Relaxed crystal structures

CsInS2 (C2/c), relaxed in r2SCAN+rVV10:
{"group": "C2/c", "cell": {"a": 11.171, "b": 11.17, "c": 16.391, "beta": 99.82}, "sites": [["Cs", "8f", 0.0359, 0.1874, 0.3924], ["Cs", "8f", 0.2143, 0.438, 0.1072], ["In", "8f", 0.103, 0.1883, 0.6649], ["In", "8f", 0.1454, 0.4367, 0.8353], ["S", "4e", 0, 0.4291, 0.25], ["S", "4e", 0, 0.946, 0.25], ["S", "8f", 0.0443, 0.3125, 0.9287], ["S", "8f", 0.2058, 0.0627, 0.573], ["S", "8f", 0.2415, 0.1876, 0.2497]]}

CsInBr4 (Pnma), relaxed in r2SCAN+rVV10:
{"group": "Pnma", "cell": {"a": 12.08, "b": 7.691, "c": 10.164}, "sites": [["Cs", "4c", 0.1832, 0.25, 0.2007], ["In", "4c", 0.0736, 0.25, 0.6878], ["Br", "4c", 0.9099, 0.25, 0.5354], ["Br", "4c", 0.2566, 0.25, 0.5699], ["Br", "8d", 0.0743, 0.9909, 0.8384]]}

Cs2TlInCl6 (P21/c), relaxed in r2SCAN+rVV10:
{"group": "P2_1/n", "cell": {"a": 7.804, "b": 7.667, "c": 10.992, "beta": 90.39}, "sites": [["Cs", "4e", 0.5053, 0.9656, 0.2496], ["In", "2a", 0, 0, 0], ["Tl", "2d", 0, 0, 0.5], ["Cl", "4e", 0.0522, -0.0063, 0.2269], ["Cl", "4e", 0.742, 0.1934, 0.0306], ["Cl", "4e", 0.1884, 0.2657, 0.9798]]}

CsInBr3 (P21/c), relaxed in r2SCAN+rVV10:
{"group": "P2_1/n", "cell": {"a": 11.34, "b": 9.638, "c": 7.417, "beta": 93.65}, "sites": [["Cs", "4e", 0.2619, 0.366, 0.9259], ["In", "4e", 0.0641, 0.4028, 0.4158], ["Br", "4e", 0.2783, 0.4838, 0.3927], ["Br", "4e", 0.9702, 0.3152, 0.1134], ["Br", "4e", 0.0713, 0.177, 0.6074]]}

Cs2YInBr6 (P21/c), relaxed in r2SCAN+rVV10:
{"group": "P2_1/n", "cell": {"a": 7.784, "b": 8.536, "c": 11.708, "beta": 91.09}, "sites": [["Cs", "4e", 0.5324, 0.9244, 0.2534], ["Y", "2a", 0, 0, 0], ["In", "2d", 0, 0, 0.5], ["Br", "4e", 0.072, 0.0099, 0.2341], ["Br", "4e", 0.6993, 0.1713, 0.0339], ["Br", "4e", 0.1717, 0.2831, 0.9661]]}

Cs3In2Br9 (P63/mmc), relaxed in r2SCAN+rVV10:
{"group": "P6_3/mmc", "cell": {"a": 7.659, "c": 19.156}, "sites": [["Cs", "2b", 0, 0, 0.25], ["Cs", "4f", "1/3", "2/3", 0.0768], ["In", "4f", "1/3", "2/3", 0.8472], ["Br", "6h", 0.5073, 0.0146, 0.25], ["Br", "12k", 0.8355, 0.671, 0.0853]]}

CsHg2InF6 (I-4), relaxed in r2SCAN+rVV10:
{"group": "I-4", "cell": {"a": 6.368, "c": 11.062}, "sites": [["Cs", "2c", 0, 0.5, 0.25], ["In", "2a", 0, 0, 0], ["Hg", "4e", 0, 0, 0.3883], ["F", "4e", 0, 0, 0.1988], ["F", "8g", 0.1591, 0.276, 0.0245]]}

CsIn(SeO3)2 (R-3m), relaxed in r2SCAN+rVV10:
{"group": "R-3m", "cell": {"a": 5.643, "c": 19.127}, "sites": [["Cs", "3b", 0, 0, 0.5], ["In", "3a", 0, 0, 0], ["Se", "6c", 0, 0, 0.3049], ["O", "18h", 0.8225, 0.1775, 0.0683]]}
